Relaxed structures: amorphous SiO2/HfO2 with an oxide layer of 75% Ag and 25% Sm

Each slab has the added oxide between SiO2 below and HfO2 above. Learned potentials melted, quenched and relaxed it. DFT then relaxed only its middle, for up to 12 steps.

A slab (Ag6Hf24O102Si24Sm2), relaxed in r2SCAN:
158
Lattice="10.5 0 0 0 10.5 0 0 0 28" pbc="T T F"
O 4.412 6.795 5.045
O 7.144 5.593 5.146
O 6.762 8.245 5.185
O 9.366 8.758 5.193
O 7.743 0.365 5.379
O 1.712 7.989 5.375
O 9.973 4.476 5.628
O 1.966 5.513 5.581
Si 6.051 6.814 5.56
Si 2.872 6.86 5.766
Si 7.913 9.271 5.774
O 7.751 3.126 5.924
Si 8.308 4.665 5.95
Si 0.274 8.526 6.013
O 5.55 1.588 6.055
Si 7.18 1.645 6.254
Si 0.908 4.649 6.487
O 0.64 10.018 6.504
O 3.124 0.401 6.606
O 1.903 3.441 7.01
Si 4.538 0.977 7.173
O 5.881 6.712 7.172
O 10.245 7.582 7.213
O 8.402 5.485 7.347
O 3.268 7.054 7.343
O 7.734 9.245 7.422
Si 1.796 0.036 7.475
O 4.245 4.676 7.548
O 7.498 1.3 7.832
O 0.429 5.288 7.919
Si 4.544 6.226 7.93
Si 3.195 3.532 8.022
Si 9.655 6.299 7.998
O 5.365 10.351 8.023
O 4.045 2.17 8.131
O 1.057 1.199 8.37
Si 6.973 10.341 8.381
O 2.264 9.379 8.521
O 2.359 3.362 9.463
O 4.657 6.346 9.527
O 9.338 6.793 9.47
Si 1.471 2.002 9.749
O 7.434 9.927 9.849
Ag 9.938 8.876 10.062
Si 2.672 9.766 10.079
Ag 7.682 5.783 10.341
O 4.215 9.524 10.411
O 2.339 0.814 10.47
O 0.176 2.335 10.659
Ag 10.497 5.623 10.951
O 1.805 8.793 11.049
O 8.222 1.485 11.125
Si 4.941 6.159 11.15
Si 7.583 0.045 11.371
O 6.071 5.102 11.52
Si 9.383 2.5 11.688
O 5.414 7.645 11.671
O 8.831 3.974 11.82
Si 4.995 9.184 11.798
O 3.575 5.669 11.853
O 6.114 10.347 11.989
O 8.573 9.638 12.234
O 1.156 4.785 12.492
O 10.423 8.071 12.482
Si 1.457 8.483 12.624
O 8.038 7.03 12.784
Ag 1.902 2.741 12.903
Si 2.42 5.626 12.993
Si 8.926 8.28 13.108
O 4.114 9.33 13.127
O 9.831 1.953 13.187
O 3.567 1.437 13.297
O 2.163 7.217 13.272
Sm 7.499 4.964 13.492
O 1.728 9.84 13.532
O 7.266 2.231 13.785
Si 3.243 10.473 13.873
Si 8.739 2.226 14.437
O 2.797 4.921 14.416
O 5.543 4.417 14.576
O 9.14 8.601 14.671
Sm 5.283 2.231 14.779
O 8.949 3.708 15.073
Ag 0.751 4.016 15.271
Ag 0.278 10.394 15.259
O 3.593 0.123 15.443
O 8.934 1.073 15.547
O 3.814 7.338 15.493
O 8.044 6.032 15.635
Hf 4.241 5.449 15.763
Hf 9.153 7.489 16.375
O 0.577 6.841 16.616
O 4.224 2.631 16.75
O 1.406 2.273 16.806
O 6.988 2.546 16.948
O 6.56 9.86 16.878
Hf 2.583 7.748 16.977
O 1.696 9.665 17.04
O 5.857 5.573 17.063
Hf 2.925 1.027 17.168
Hf 7.856 4.588 17.151
Hf 7.979 0.654 17.32
O 3.14 5.853 17.485
O 9.227 9.214 17.493
O 9.732 4.021 17.777
O 8.905 6.34 18.085
O 4.047 8.162 18.291
O 4.363 0.741 18.518
O 9.647 0.992 18.487
Hf 0.425 2.6 18.515
Hf 5.468 2.684 18.537
Hf 0.297 5.884 18.532
Hf 5.598 9.484 18.578
Hf 0.344 9.743 18.582
Hf 4.945 6.117 18.739
O 1.662 0.84 19.007
O 7.015 4.19 19.002
O 1.25 7.768 18.95
O 6.876 0.771 19.068
O 4.41 4.224 19.07
O 1.429 4.296 19.085
O 6.492 7.735 19.088
O 0.373 2.537 20.677
O 5.619 2.538 20.701
O 0.372 6.035 20.677
O 5.618 6.037 20.7
O 0.372 9.536 20.677
O 5.618 9.537 20.701
O 2.901 2.53 20.886
O 8.146 2.539 20.885
O 2.9 6.032 20.884
O 8.145 6.037 20.885
O 2.901 9.533 20.887
O 8.143 9.538 20.887
Hf 1.787 0.781 21.165
Hf 7.031 0.788 21.182
Hf 1.786 4.281 21.162
Hf 7.031 4.287 21.183
Hf 1.786 7.782 21.163
Hf 7.031 7.786 21.183
Hf 4.366 2.531 22.284
Hf 9.623 2.536 22.265
Hf 4.365 6.031 22.282
Hf 9.623 6.035 22.265
Hf 4.367 9.531 22.284
Hf 9.622 9.536 22.265
O 0.414 0.786 22.633
O 0.417 4.283 22.633
O 0.416 7.787 22.632
O 3.218 0.781 22.705
O 5.662 0.785 22.657
O 8.475 0.789 22.7
O 3.219 4.281 22.7
O 5.662 4.285 22.659
O 8.477 4.288 22.701
O 3.218 7.781 22.701
O 5.662 7.783 22.657
O 8.476 7.786 22.699

A slab (Ag6Hf24O102Si24Sm2), relaxed in r2SCAN:
158
Lattice="10.5 0 0 0 10.5 0 0 0 29" pbc="T T F"
O 4.008 6.889 5.338
O 0.987 2.714 5.476
O 1.86 5.415 5.464
O 1.375 8.033 5.521
O 0.278 0.039 5.668
O 5.607 4.732 5.708
O 6.736 7.254 5.722
Si 2.464 6.873 5.934
O 9.162 8.438 5.876
Si 5.41 6.345 6.032
O 5.872 1.86 6.059
Si 0.933 4.253 6.097
O 9.908 4.815 6.203
Si 0.179 8.973 6.175
Si 1.073 1.298 6.327
O 6.916 9.828 6.321
O 2.594 0.757 6.548
Si 6.163 3.413 6.525
O 7.766 3.491 6.544
Si 7.649 8.38 6.513
Si 6.219 0.589 7.056
Si 8.824 4.387 7.343
O 1.383 4.031 7.627
O 5.21 6.527 7.63
O 2.664 7.051 7.554
O 4.829 0.07 7.752
O 0.377 8.959 7.773
O 0.527 1.597 7.857
Si 3.307 0.58 8.003
O 5.564 3.476 8.026
O 8.032 5.595 8.023
O 7.77 8.082 8.124
O 7.292 1.156 8.168
Si 3.836 6.4 8.481
O 3.392 2.081 8.626
Si 0.557 3.048 8.605
O 9.531 3.603 8.584
O 3.46 4.846 8.604
Si 4.21 3.451 8.889
Ag 8.97 0.281 9.028
O 2.446 10.055 8.966
Si 7.981 6.797 9.059
Si 1.132 9.138 9.206
O 9.429 6.9 9.717
O 4.2 7.179 9.847
O 1.4 7.685 9.873
Ag 6.464 1.281 10.147
O 1.14 3.006 10.088
O 6.809 6.552 10.111
O 0.091 9.851 10.318
O 4.707 3.38 10.454
Si 0.22 6.869 10.667
Si 5.437 6.908 10.891
O 0.579 5.38 11.019
O 8.182 9.245 11.162
Si 1.183 3.938 11.451
Si 9.749 9.264 11.66
Si 4.314 4.197 11.83
O 2.711 4.26 11.833
O 4.976 5.663 11.762
O 5.779 8.168 11.822
O 10.329 7.78 11.949
O 6.058 0.237 11.957
Si 6.842 9.345 12.15
O 0.346 3.24 12.597
Ag 4.092 0.084 12.849
O 9.861 10.102 13.024
O 4.881 3.557 13.18
Ag 1.382 1.544 13.335
O 7.502 9.2 13.631
Ag 9.587 4.254 13.954
O 2.53 0.034 14.127
Ag 6.049 1.522 14.107
Si 8.709 10.195 14.224
O 8.335 1.23 14.45
Si 4.705 4.07 14.798
O 4.514 5.637 14.98
O 8.288 5.359 15.171
O 3.572 3.123 15.389
O 6.18 3.658 15.381
O 8.96 9.659 15.731
Sm 3.277 1.071 15.953
O 6.173 0.267 16.126
Si 7.486 4.318 16.134
Sm 7.87 7.46 16.282
O 5.685 8.015 16.292
Hf 7.978 1.016 16.617
O 8.278 2.998 16.605
Hf 4.221 6.54 16.786
O 2.308 6.55 16.759
O 1.466 1.155 17.312
O 7.073 5.309 17.364
O 0.454 4.576 17.697
O 9.623 7.46 17.718
Hf 5.71 9.544 17.81
O 4.224 0.574 17.905
O 9.579 1.174 18.012
O 4.541 4.954 18.02
Hf 0.829 6.484 18.181
Hf 0.589 2.784 18.314
O 4.236 8.109 18.253
O 1.515 8.495 18.34
O 7.355 8.518 18.298
O 7.122 0.602 18.476
Hf 0.63 10.187 18.543
O 2.386 2.907 19.231
Hf 6.495 4.86 19.333
O 7.5 3.163 19.622
O 2.401 6.403 19.615
Hf 8.757 7.783 19.633
Hf 3.727 1.27 19.67
Hf 3.437 4.699 19.702
Hf 8.414 1.493 19.764
Hf 3.074 8.444 19.755
O 2.124 10.402 19.825
O 7.595 6.278 19.943
O 9.756 9.822 19.978
O 10.205 2.57 20.059
O 4.813 2.981 20.116
O 10.337 6.603 20.062
O 4.726 9.883 20.115
O 4.977 5.986 20.222
O 3.643 1.107 21.777
O 8.893 1.11 21.766
O 3.643 4.606 21.777
O 8.897 4.612 21.763
O 3.639 8.114 21.778
O 8.893 8.121 21.763
O 0.925 1.111 21.969
O 6.171 1.108 21.971
O 0.925 4.609 21.965
O 6.171 4.611 21.964
O 0.922 8.113 21.97
O 6.169 8.111 21.965
Hf 10.31 2.859 22.248
Hf 10.312 6.36 22.247
Hf 5.057 2.859 22.258
Hf 5.056 6.36 22.258
Hf 5.054 9.86 22.261
Hf 10.308 9.863 22.251
Hf 7.647 4.611 23.348
Hf 7.646 8.111 23.35
Hf 2.394 1.108 23.363
Hf 7.648 1.109 23.354
Hf 2.393 4.606 23.361
Hf 2.392 8.11 23.364
O 3.691 2.856 23.734
O 8.941 2.862 23.719
O 3.691 6.358 23.734
O 8.944 6.363 23.716
O 3.69 9.859 23.739
O 8.942 9.863 23.726
O 1.246 2.86 23.785
O 6.502 2.864 23.779
O 1.249 6.357 23.779
O 6.503 6.362 23.777
O 1.247 9.861 23.785
O 6.501 9.858 23.783

A slab (Ag6Hf24O102Si24Sm2), relaxed in r2SCAN:
158
Lattice="10.5 0 0 0 10.5 0 0 0 29" pbc="T T F"
O 7.545 0.778 5.392
O 10.329 0.141 5.508
O 1.851 8.677 5.62
O 4.796 1.503 5.736
O 2.401 5.958 5.838
O 2.276 0.732 5.886
O 6.737 3.185 5.904
Si 8.825 0.057 6.121
Si 6.364 1.635 6.149
O 4.416 7.71 6.121
O 8.548 8.969 6.116
Si 1.202 10.078 6.214
O 6.147 5.694 6.316
Si 2.773 7.508 6.274
O 2.776 3.269 6.396
Si 3.366 1.736 6.503
Si 2.027 4.667 6.806
O 0.393 4.509 6.852
Si 6.69 4.343 7.017
O 9.346 6.672 7.057
Si 5.548 6.995 7.078
Si 8.456 7.984 7.381
O 8.212 4.478 7.559
O 6.854 7.806 7.59
O 8.913 0.657 7.653
O 6.475 1.238 7.732
Si 9.656 5.201 7.668
O 0.888 9.844 7.804
O 2.497 7.604 7.873
O 3.584 1.217 8.019
O 5.593 3.934 8.159
O 2.55 5.073 8.294
O 4.798 6.534 8.438
Si 7.773 1.135 8.715
O 9.142 8.653 8.686
Si 3.217 6.475 8.784
Si 0.05 9.358 9.106
O 10.115 5.268 9.215
O 7.278 10.325 9.547
Si 3.664 1.195 9.595
O 8.27 2.329 9.675
Si 5.367 3.465 9.718
O 5.089 1.88 9.943
O 2.451 2.187 9.982
O 1.303 9.138 10.117
O 9.753 10.383 10.221
O 4.096 4.248 10.322
O 3.123 6.777 10.36
O 3.56 10.315 10.438
O 1.471 4.441 10.699
Si 0.205 5.408 10.715
O 6.563 3.618 10.835
Si 2.732 3.524 10.854
Si 8.252 10.086 10.855
Si 7.692 2.419 11.229
O 0.713 6.862 11.185
Si 2.206 9.817 11.279
O 8.01 8.741 11.636
Ag 5.638 8.994 11.604
O 7.627 0.877 11.721
Si 2.274 6.974 11.762
O 9.696 4.922 11.851
Ag 6.387 5.546 11.854
O 1.785 0.549 12.246
O 2.578 8.542 12.213
O 2.95 2.994 12.351
O 8.284 3.062 12.546
O 5.466 7.179 12.77
O 0.402 2.717 12.881
Si 9.659 3.762 13.013
O 2.479 5.985 12.968
Si 1.858 1.983 13.076
Ag 9.328 7.935 13.246
Si 5.767 6.908 14.328
O 9.435 4.354 14.45
Ag 3.698 9.356 14.468
O 2.423 2.018 14.555
O 7.36 6.684 14.588
Sm 2.601 4.958 15.014
O 4.957 5.591 14.964
O 1.645 9.896 15.162
O 10.184 7.609 15.279
O 5.203 8.056 15.355
O 9.244 1.647 15.81
Ag 6.337 4.217 15.915
O 1.098 3.774 16.078
O 2.656 7.034 16.081
Hf 8.352 7.227 16.207
Hf 9.608 3.674 16.335
Hf 1.162 8.417 16.257
O 8.058 9.187 16.297
Sm 1.518 1.324 16.516
Hf 4.536 6.836 16.93
O 9.35 5.651 16.963
Hf 8.47 0.396 17.096
O 7.693 3.51 17.339
O 3.859 4.987 17.309
O 10.467 9.873 17.331
O 6.525 0.846 17.375
O 6.636 6.669 17.445
O 3.301 10.181 17.541
O 10.441 2.375 17.916
O 3.087 2.342 17.968
Hf 4.768 1.045 18.182
Ag 0.325 5.529 18.441
O 1.463 8.044 18.471
O 4.577 7.725 18.73
Hf 3.523 4.019 19.024
O 8.573 8.007 18.971
O 5.215 2.706 19.238
Hf 6.918 3.789 19.155
Hf 3.15 9.099 19.196
Hf 10.312 9.068 19.18
O 9.112 0.245 19.417
Hf 6.894 7.033 19.386
Hf 10.08 2.102 19.744
O 1.786 4.797 19.735
O 5.296 5.216 19.71
O 8.071 5.433 19.704
O 4.772 10.348 19.742
O 1.446 10.34 19.804
O 8.322 2.624 19.854
O 3.29 3.743 21.38
O 6.792 3.745 21.378
O 10.289 3.743 21.382
O 3.291 8.993 21.375
O 6.801 8.995 21.375
O 10.282 8.994 21.375
O 3.29 1.018 21.57
O 6.792 1.021 21.566
O 10.289 1.022 21.569
O 3.288 6.268 21.572
O 6.789 6.271 21.567
O 10.287 6.269 21.571
Hf 1.536 5.154 21.865
Hf 5.04 5.155 21.861
Hf 8.537 5.152 21.862
Hf 1.537 10.407 21.858
Hf 5.043 10.406 21.856
Hf 8.54 10.402 21.86
Hf 3.29 2.49 22.961
Hf 6.792 2.488 22.96
Hf 10.289 2.487 22.964
Hf 3.289 7.74 22.958
Hf 6.791 7.74 22.957
Hf 10.286 7.741 22.959
O 1.54 3.783 23.337
O 5.041 3.782 23.332
O 8.535 3.78 23.336
O 1.536 9.034 23.326
O 5.042 9.033 23.326
O 8.54 9.032 23.337
O 1.539 1.341 23.385
O 5.041 1.341 23.384
O 8.54 1.337 23.387
O 1.538 6.594 23.387
O 5.04 6.593 23.385
O 8.537 6.589 23.387

A slab (Ag6Hf24O102Si24Sm2), relaxed in r2SCAN:
158
Lattice="10.5 0 0 0 10.5 0 0 0 29" pbc="T T F"
O 3.939 5.173 5.446
O 6.318 6.711 5.423
O 8.316 8.392 5.602
O 9.181 1.003 5.744
O 1.421 1.264 5.677
O 1.202 4.577 5.742
O 3.978 0.631 5.878
O 8.992 4.563 5.94
O 10.44 6.802 5.949
O 5.67 9.144 5.91
O 0.269 9.429 5.878
O 6.534 1.057 6.102
Si 5.37 5.598 6.115
Si 6.825 8.054 6.185
Si 0.126 0.5 6.261
O 6.305 4.277 6.271
Si 2.709 4.539 6.334
Si 9.786 8.22 6.308
Si 10.389 5.257 6.422
Si 2.78 1.459 6.546
Si 5.329 0.082 6.553
O 3.137 3.019 6.631
Si 7.97 1.132 6.825
Si 7.769 4.099 6.93
O 8.038 2.604 7.46
O 4.993 6.322 7.516
O 2.613 5.385 7.718
O 7.034 8.044 7.814
O 0.086 0.824 7.873
O 9.595 8.329 7.924
O 8.042 10.459 7.937
O 2.591 0.856 8.047
O 10.423 5.112 8.057
O 5.168 0.045 8.175
O 7.86 4.992 8.28
Si 8.206 8.943 8.502
Si 3.793 6.082 8.559
Si 1.27 0.757 8.974
Si 9.235 4.966 9.149
O 3.118 7.341 9.294
O 4.506 5.18 9.726
Si 4.976 0.044 9.776
O 1.05 9.939 9.866
O 9.524 3.634 9.982
O 1.55 1.965 10.085
O 8.108 8.637 10.072
O 9.165 6.226 10.187
O 4.047 1.265 10.257
O 4.347 9.22 10.443
O 6.415 0.232 10.456
O 6.632 6.476 10.844
Si 3.422 7.947 10.773
Si 8.073 7.204 10.871
Si 5.228 5.71 11.089
Si 2.759 1.633 11.154
O 8.312 1.756 11.223
Si 9.089 3.15 11.466
Si 1.226 9.699 11.478
O 2.073 8.324 11.574
O 4.209 6.849 11.676
Si 7.078 0.9 11.758
O 2.171 0.406 12.045
O 5.359 4.462 12.086
O 3.378 2.772 12.161
O 8.155 4.248 12.23
O 10.285 9.638 12.174
O 8.454 7.707 12.381
O 5.939 1.823 12.488
O 10.277 2.991 12.545
Si 4.923 3.07 12.78
Ag 1.756 4.324 12.816
O 7.679 10.249 12.761
Si 8.932 9.191 12.957
Hf 9.247 4.302 13.923
O 0.26 5.454 14.084
O 4.835 3.264 14.362
O 9.23 9.01 14.526
Ag 8.205 7.046 14.992
O 1.849 7.863 15.007
O 2.181 3.405 15.126
O 0.954 0.367 15.187
O 9.539 2.849 15.277
O 8.014 4.897 15.497
Ag 5.775 10.009 15.509
Hf 0.551 8.987 15.786
Hf 0.815 2.12 15.91
Sm 1.603 5.881 15.906
Hf 3.867 3.022 16.093
O 4.647 1.239 16.54
Ag 5.988 5.429 16.498
O 10.136 7.153 16.532
O 3.885 4.825 17.024
Hf 8.872 3.83 17.067
O 0.367 4.376 17.193
O 4.694 9.091 17.23
O 2.373 1.996 17.38
O 1.894 9.278 17.453
O 10.214 1.893 17.613
O 7.474 2.59 17.644
O 6.753 7.237 17.557
O 9.808 9.405 17.581
Hf 3.445 0.104 17.84
Hf 8.707 7.573 17.941
Sm 8.416 0.639 18.306
O 8.777 5.502 18.294
O 1.908 6.378 18.34
Ag 5.78 1.997 18.937
Hf 5.68 8.578 18.868
O 7.588 9.155 18.881
Hf 3.541 5.316 19.01
Hf 0.334 5.338 19.064
Hf 0.735 9.272 19.125
Hf 1.057 2.186 19.212
Ag 6.839 4.884 19.27
O 2.052 0.357 19.398
O 2 3.978 19.391
O 4.72 10.418 19.443
O 10.081 7.379 19.535
O 4.715 3.854 19.631
O 4.545 7.046 19.599
O 10.052 0.305 19.721
O 9.961 3.531 19.656
O 0.729 1.93 21.282
O 5.979 1.931 21.284
O 0.729 5.439 21.28
O 5.979 5.436 21.284
O 0.731 8.937 21.281
O 5.98 8.937 21.284
O 3.452 1.94 21.477
O 8.701 1.941 21.477
O 3.452 5.439 21.478
O 8.7 5.44 21.476
O 3.452 8.939 21.477
O 8.703 8.938 21.477
Hf 4.567 0.189 21.767
Hf 9.818 0.19 21.765
Hf 4.566 3.69 21.77
Hf 9.815 3.691 21.767
Hf 4.567 7.191 21.767
Hf 9.817 7.189 21.765
Hf 1.981 1.937 22.866
Hf 7.232 1.937 22.868
Hf 1.98 5.438 22.866
Hf 7.232 5.439 22.868
Hf 1.981 8.938 22.866
Hf 7.233 8.938 22.867
O 0.688 0.189 23.238
O 5.939 0.19 23.24
O 0.689 3.691 23.236
O 5.939 3.688 23.241
O 0.688 7.191 23.238
O 5.939 7.192 23.24
O 3.129 0.189 23.291
O 8.38 0.188 23.29
O 3.129 3.688 23.294
O 8.38 3.69 23.294
O 3.129 7.188 23.291
O 8.38 7.187 23.292

A slab (Ag6Hf24O102Si24Sm2), relaxed in r2SCAN:
158
Lattice="10.5 0 0 0 10.5 0 0 0 29" pbc="T T F"
O 1.486 5.811 5.245
O 1.448 0.438 5.539
O 2.027 2.975 5.501
O 0.643 8.482 5.601
O 9.312 0.175 5.92
O 3.98 1.221 5.916
O 10.128 4.132 5.998
Si 1.259 4.335 5.958
O 6.756 0.891 6.082
Si 2.407 1.551 6.235
Si 1.515 7.2 6.154
O 5.111 9.277 6.162
Si 0.287 9.986 6.161
O 3.102 7.544 6.368
Si 5.26 0.381 6.487
Si 8.188 0.898 6.894
Si 4.492 8.036 7.046
O 8.543 2.497 7.221
O 7.865 5.227 7.175
O 5.612 6.841 7.241
Si 9.067 4.085 7.253
O 1.867 4.511 7.461
O 0.76 6.857 7.56
O 0.387 9.993 7.784
O 2.063 1.444 7.865
Si 6.961 6.324 8.04
O 5.217 0.581 8.088
O 8.077 10.421 8.239
Si 0.943 5.465 8.381
O 10.018 4.666 8.504
O 7.754 7.709 8.473
O 4.125 8.691 8.503
Si 0.948 0.635 8.785
Si 7.765 9.153 9.202
Si 4.861 9.972 9.196
O 10.299 1.681 9.276
O 6.687 5.523 9.436
O 1.663 5.666 9.79
O 6.254 9.37 9.818
O 8.077 3.212 9.935
O 1.485 10.346 10.066
O 4.068 0.086 10.418
O 8.8 9.153 10.423
Si 9.359 2.308 10.451
Si 7.413 4.587 10.57
O 1.308 7.895 11.028
O 8.684 5.391 11.247
Si 1.804 6.366 11.242
O 8.725 1.118 11.338
O 10.27 3.29 11.364
Ag 4.627 8.114 11.428
Si 1.299 9.447 11.382
O 6.31 4.262 11.69
Si 8.913 10.053 11.805
O 3.299 6.333 11.851
Si 3.694 0.521 11.977
O 2.835 1.848 12.04
Si 9.906 4.696 12.077
O 0.717 5.626 12.211
O 10.499 9.868 12.22
O 2.627 9.723 12.337
Ag 5.998 2.21 12.379
O 4.987 0.354 12.9
O 7.936 9.661 12.953
Sm 5.088 5.586 13.211
Ag 3.384 3.089 13.578
O 9.386 4.363 13.569
Ag 6.246 8.731 13.57
Ag 1.984 9.656 14.399
O 6.921 4.992 14.494
O 4.933 7.419 14.651
Si 8.478 4.791 14.807
O 4.227 4.496 14.878
O 9.377 1.118 15.179
O 6.677 1.727 15.489
O 9.152 5.996 15.632
O 4.07 1.487 15.863
O 8.396 3.528 15.903
Si 8.235 1.917 15.969
Ag 1.575 7.398 16.18
O 1.054 9.701 16.235
O 5.705 9.79 16.178
Si 5.518 0.862 16.292
O 1.567 2.218 16.345
Sm 5.712 4.2 16.372
Hf 5.276 7.874 16.532
Hf 0.213 0.817 16.66
O 6.672 6.478 16.924
Si 3.039 2.117 16.983
O 3.503 7.629 17.419
O 8.557 1.415 17.522
O 3.571 3.554 17.498
Hf 8.683 6.471 17.487
O 5.71 1.444 17.778
O 0.032 7.203 17.813
O 3.026 1.11 18.284
O 8.424 8.186 18.634
O 0.255 0.922 18.749
O 5.501 4.68 18.74
O 8.716 4.817 18.655
O 5.519 8.358 18.743
O 1.742 5.323 18.892
Hf 3.575 8.154 19.348
Hf 3.454 4.419 19.36
Hf 10.453 8.198 19.54
O 1.76 9.102 19.531
Hf 8.692 1.176 19.558
Hf 5.448 1.164 19.703
Hf 0.181 4.555 19.746
Hf 1.886 1.034 19.897
O 7.079 2.481 19.918
O 1.771 3.023 19.943
Hf 7.01 4.557 19.93
O 7.051 10.416 19.895
Hf 7 8.339 19.998
O 3.882 6.375 20.232
O 4.303 2.756 20.308
O 9.578 2.873 20.308
O 10.006 6.393 20.349
O 9.506 9.86 20.317
O 4.129 10.072 20.262
O 7.208 6.427 20.431
O 0.419 1.141 21.883
O 5.672 1.132 21.895
O 0.421 4.639 21.887
O 5.676 4.634 21.893
O 0.423 8.136 21.888
O 5.676 8.126 21.898
O 3.145 1.127 22.079
O 8.392 1.142 22.087
O 3.146 4.626 22.081
O 8.394 4.644 22.092
O 3.15 8.125 22.086
O 8.394 8.138 22.09
Hf 4.262 2.878 22.373
Hf 9.507 2.891 22.372
Hf 4.264 6.375 22.376
Hf 9.509 6.39 22.376
Hf 4.262 9.878 22.378
Hf 9.507 9.891 22.37
Hf 1.672 1.129 23.467
Hf 6.923 1.137 23.481
Hf 1.673 4.627 23.471
Hf 6.923 4.637 23.483
Hf 1.674 8.127 23.472
Hf 6.925 8.134 23.485
O 0.379 2.887 23.843
O 5.629 2.886 23.85
O 0.377 6.385 23.849
O 0.376 9.89 23.841
O 2.821 2.875 23.894
O 8.072 2.888 23.903
O 2.818 6.374 23.895
O 5.626 6.378 23.858
O 8.071 6.39 23.909
O 2.817 9.877 23.895
O 5.626 9.884 23.857
O 8.069 9.888 23.9

A slab (Ag6Hf24O102Si24Sm2), relaxed in r2SCAN:
158
Lattice="10.5 0 0 0 10.5 0 0 0 29" pbc="T T F"
O 3.78 10.468 5.299
O 1.109 0.936 5.378
O 9.047 0.356 5.588
O 6.567 9.819 5.558
O 8.426 7.992 5.716
Si 2.573 0.771 6.058
Si 8.095 9.594 6.09
Si 10.237 1.318 6.213
O 10.096 2.97 6.223
O 6.473 6.124 6.215
Si 5.128 10.182 6.223
O 3.135 2.263 6.397
O 8.878 5.301 6.462
Si 7.968 6.648 6.572
O 5.051 3.951 6.742
O 5.435 1.147 6.905
O 4.681 8.892 7.108
Si 4.541 2.48 7.193
Si 9.962 4.317 7.185
Si 5.628 5.337 7.365
O 0.673 5.413 7.464
O 2.347 10.496 7.494
O 8.275 9.634 7.703
O 10.433 0.871 7.767
O 2.32 7.533 7.883
O 4.578 6.407 7.973
O 7.896 7.128 8.141
Si 3.906 7.888 8.122
O 10.276 7.886 8.346
Si 0.96 6.769 8.358
Si 1.273 0.52 8.598
O 9.624 3.639 8.632
O 6.603 4.826 8.564
Si 8.754 8.41 8.654
O 4.354 2.448 8.799
O 1.91 1.742 9.452
O 4.191 8.511 9.616
O 0.874 9.897 9.704
O 2.611 4.204 9.846
Si 3.165 2.69 9.855
O 1.041 6.274 9.893
O 8.306 8.803 10.106
Si 9.415 3.631 10.218
Si 6.746 5.033 10.168
O 8.272 4.696 10.606
O 8.973 2.156 10.722
O 6.445 6.516 10.714
Si 1.558 5.03 10.783
O 5.739 4.059 10.95
O 0.265 4.013 11.028
Si 3.861 8.76 11.193
Si 1.029 9.355 11.231
O 3.836 2.404 11.312
O 2.286 8.328 11.329
O 6.436 1.574 11.389
Si 8.656 8.949 11.656
O 3.857 10.303 11.75
Si 7.995 1.481 11.826
Si 5.364 2.746 11.812
O 10.223 8.569 11.793
O 8.46 10.474 12.067
O 1.286 0.166 12.169
O 2.159 5.429 12.184
Si 6.314 7.099 12.229
O 4.914 7.973 12.176
O 7.612 8.077 12.502
Si 2.733 0.155 12.954
O 8.17 2.164 13.284
Ag 10.435 2.924 13.331
O 5.468 2.962 13.404
Ag 2.648 3.705 13.38
O 6.345 6.071 13.447
O 2.83 1.506 13.84
O 2.781 9.348 13.893
Ag 2.531 6.604 13.968
Ag 8.222 5.297 14.104
O 10.094 4.577 14.726
Hf 6.804 1.973 14.789
Ag 4.732 5.145 14.854
O 5.163 0.784 15.01
Sm 4.38 9.154 15.285
Ag 0.572 1.262 15.667
O 3.882 7.086 15.702
Hf 3.682 1.936 15.822
O 2.125 3.194 15.807
O 7.592 0.43 15.887
O 7.847 3.293 15.951
O 5.411 3.161 16.196
O 2.699 0.169 16.258
O 1.518 6.165 16.267
Hf 0.632 4.471 16.351
Si 6.762 3.505 17.115
O 9.747 1.503 17.531
O 9.706 5.304 17.625
Hf 2.828 6.931 17.565
Hf 8.137 0.343 17.736
Sm 8.25 6.867 17.706
O 4.079 5.424 17.824
O 4.209 8.804 17.752
O 9.085 9.011 17.772
O 3.965 1.58 17.892
O 6.77 4.908 17.904
O 1.565 8.647 18.149
O 6.895 2.283 18.224
Hf 2.808 10.31 18.218
O 0.998 3.519 18.451
O 6.505 10.367 18.932
O 1.727 6.164 19.077
O 6.585 7.205 19.091
Hf 0.024 1.993 19.299
Hf 5.257 5.448 19.297
Hf 10.458 9.014 19.316
O 1.278 0.358 19.354
Hf 5.291 1.696 19.358
Hf 0.142 5.198 19.407
Hf 5.395 8.738 19.441
O 9.542 7.118 19.722
O 9.265 0.153 19.829
O 4.645 3.548 19.85
O 4.145 7.126 19.909
O 4.102 10.491 19.904
O 9.377 3.536 19.964
O 0.089 1.827 21.517
O 5.342 1.827 21.523
O 0.092 5.323 21.515
O 5.341 5.328 21.523
O 0.091 8.824 21.517
O 5.345 8.824 21.521
O 2.817 1.829 21.719
O 8.062 1.828 21.71
O 2.815 5.33 21.717
O 8.065 5.33 21.71
O 2.814 8.831 21.719
O 8.066 8.828 21.711
Hf 3.93 0.08 22.01
Hf 9.18 0.08 21.999
Hf 3.931 3.581 22.008
Hf 9.179 3.579 21.997
Hf 3.929 7.081 22.009
Hf 9.181 7.079 21.998
Hf 1.343 1.828 23.103
Hf 6.596 1.826 23.105
Hf 1.343 5.326 23.103
Hf 6.598 5.329 23.104
Hf 1.341 8.828 23.104
Hf 6.598 8.825 23.105
O 0.05 0.078 23.472
O 2.49 0.079 23.534
O 5.304 0.077 23.479
O 7.746 0.077 23.526
O 0.05 3.579 23.471
O 2.491 3.579 23.531
O 5.303 3.581 23.48
O 7.744 3.579 23.523
O 0.049 7.079 23.472
O 2.489 7.079 23.532
O 5.303 7.083 23.479
O 7.746 7.077 23.528
